Relaxed structures from a DFT study of one Cd atom on free-standing monolayer h-BN with a four-atom hole (one N and its three neighbours)

They can include metastable forms and reference structures, such as a clean host or a free molecule. Learned potentials proposed many of the starting structures, and made any amorphous part.

A slab (B33CdN35), relaxed in r2SCAN+rVV10:
69
Lattice="14.9964 0 0 -7.4982 12.9873 0 0 0 14" pbc="T T F"
B 3.705 0.708 6.741
N 3.73 2.147 6.744
N -4.993 12.931 6.726
N 5.03 12.978 6.742
B 6.233 0.709 6.771
B 8.748 0.713 6.802
B 11.279 0.72 6.828
N 6.236 2.152 6.766
N 8.741 2.155 6.834
B 2.459 2.831 6.803
B 4.976 2.868 6.763
B 7.484 2.875 6.818
N 2.48 4.303 6.828
N 4.985 4.315 6.789
B 3.73 5.03 6.808
B 6.234 5.038 6.835
N 3.742 6.482 6.821
B 2.493 7.204 6.844
B 4.992 7.21 6.83
N 2.498 8.651 6.82
N 5.006 8.663 6.814
B 1.246 9.372 6.841
B 3.748 9.378 6.793
N 1.249 10.816 6.807
N 3.747 10.816 6.771
N 6.258 10.846 6.754
B -0.005 11.536 6.818
B 2.503 11.536 6.781
B 5.014 11.549 6.763
N -2.517 12.974 6.772
N -0.004 12.979 6.788
N 2.514 12.984 6.791
Cd 0 0.02 6.895
N 1.208 2.152 6.871
N 11.238 2.155 6.931
B 9.99 2.876 6.913
N 7.485 4.318 6.861
B 1.24 5.032 6.911
B 8.734 5.04 6.943
N 1.244 6.483 6.898
N 6.239 6.486 6.86
B -0.005 7.206 6.94
B 7.489 7.209 6.936
N -0.004 8.65 6.904
B -1.255 9.371 6.927
B 6.266 9.401 6.85
N -1.255 10.814 6.871
B -2.511 11.536 6.866
B -0.006 2.855 7.028
N -0.01 4.324 7.006
N 9.984 4.319 6.978
B -1.258 5.039 7.044
B 11.233 5.041 7.038
N -1.256 6.485 7.009
N 8.735 6.483 6.99
N 11.237 6.485 7.046
B -2.508 7.206 7.026
B 9.985 7.205 7.044
N -2.505 8.65 7
N 7.49 8.652 6.959
B -3.758 9.371 7.029
N -3.751 10.809 6.967
B -5.025 11.542 6.978
B 12.483 2.867 7.078
N 12.483 4.322 7.077
N 9.988 8.648 7.081
B 8.729 9.379 7.093
N -1.264 2.227 7.274
N -6.196 10.787 7.272

A slab (B33CdN35), relaxed in r2SCAN+rVV10:
69
Lattice="14.9964 0 0 -7.4982 12.9873 0 0 0 14" pbc="T T F"
N 4.927 12.945 6.677
N -6.22 10.849 6.797
N 9.99 0.003 6.902
B 11.251 0.728 6.859
N 1.227 2.131 6.939
N -5.006 8.674 6.943
B 8.728 9.428 6.911
B 2.497 11.547 6.938
N 7.497 0.002 6.999
B 6.25 0.727 7.044
B 8.744 0.727 6.957
N 3.748 2.165 7.036
N 6.249 2.17 7.029
N 8.745 2.17 6.974
N 11.246 2.165 6.967
B -0.001 2.859 7
B 2.486 2.85 6.981
B 4.997 2.888 7.022
B 7.497 2.894 7.002
B 9.997 2.888 6.982
B 12.508 2.85 7.02
N -0.001 4.322 6.999
N 2.493 4.309 6.978
N 4.997 4.332 7.003
N 7.497 4.338 7.003
N 9.997 4.332 7
N 12.501 4.309 7.022
B -1.246 5.04 7.011
B 1.244 5.04 6.987
B 3.745 5.048 6.996
B 11.249 5.048 7.005
B 6.248 5.062 7.009
B 8.746 5.062 6.996
N -1.251 6.486 7.002
N 1.249 6.486 6.992
N 3.749 6.494 7.007
N 6.249 6.505 7.021
N 8.745 6.505 6.983
N 11.245 6.494 6.992
B -2.502 7.213 6.996
B -0.001 7.21 6.997
B 2.499 7.213 7.001
B 5 7.23 7.029
B 7.497 7.239 7.002
B 9.994 7.23 6.972
N -2.501 8.656 6.995
N -0.001 8.654 6.996
N 2.498 8.656 7
N 7.497 8.68 7.001
B -3.755 9.383 6.984
B -1.251 9.377 7.004
B 1.248 9.377 6.99
B 3.752 9.383 7.014
N -3.742 10.823 7.032
N -1.249 10.822 7.021
N 1.247 10.822 6.974
N 3.74 10.823 6.965
B -0.001 11.546 6.998
B -5.017 11.552 7.04
B 5.014 11.552 6.959
Cd 7.497 12.943 7.001
N 5.004 0.003 7.098
B 3.743 0.728 7.142
N -1.229 2.131 7.062
N 5.004 8.674 7.057
B 6.266 9.428 7.09
B -2.499 11.547 7.059
N 6.218 10.85 7.203
N -4.93 12.945 7.323

A slab (B33CdN35), relaxed in r2SCAN+rVV10:
69
Lattice="14.9964 0 0 -7.4982 12.9873 0 0 0 14" pbc="T T F"
N -4.931 12.944 6.691
N 6.219 10.848 6.785
N 5.003 0.002 6.914
B 3.742 0.727 6.868
N -1.23 2.131 6.939
N 5.004 8.674 6.931
B 6.266 9.427 6.902
N 7.497 0.002 7.003
B 6.249 0.727 6.963
B 8.744 0.727 7.041
N 3.748 2.165 6.967
N 6.249 2.17 6.976
N 8.745 2.17 7.027
N 11.245 2.165 7.033
B -0.001 2.858 7
B 2.486 2.85 7.019
B 4.997 2.888 6.982
B 7.497 2.893 7.001
B 9.997 2.888 7.02
B 12.508 2.85 6.982
N -0.001 4.322 7
N 2.493 4.309 7.019
N 4.996 4.332 6.996
N 7.497 4.337 7.001
N 9.997 4.332 7.005
N 12.501 4.309 6.984
B -1.247 5.04 6.992
B 1.244 5.04 7.009
B 3.745 5.048 7
B 11.249 5.048 7.002
B 6.248 5.061 6.991
B 8.745 5.061 7.009
N -1.251 6.486 7
N 1.249 6.486 7.001
N 3.749 6.494 6.985
N 6.249 6.504 6.977
N 8.745 6.504 7.022
N 11.245 6.494 7.016
B -2.502 7.213 7.011
B -0.001 7.21 7
B 2.499 7.213 6.99
B 5 7.23 6.963
B 7.497 7.238 6.999
B 9.993 7.23 7.036
N -2.501 8.656 7.014
N -0.001 8.654 7.001
N 2.498 8.656 6.987
N 7.497 8.679 6.999
B -3.755 9.383 7.029
B -1.251 9.377 7.001
B 1.248 9.377 7.002
B 3.752 9.383 6.971
N -3.743 10.822 6.984
N -1.25 10.821 6.987
N 1.247 10.821 7.018
N 3.74 10.822 7.018
B -2.5 11.546 6.954
B -0.001 11.546 7.003
B 2.497 11.546 7.05
B -5.017 11.552 6.974
B 5.015 11.552 7.026
Cd 7.497 12.94 7
N 9.99 0.002 7.089
B 11.251 0.727 7.133
N 1.227 2.131 7.062
N -5.007 8.674 7.068
B 8.727 9.427 7.096
N -6.222 10.848 7.214
N 4.929 12.944 7.309
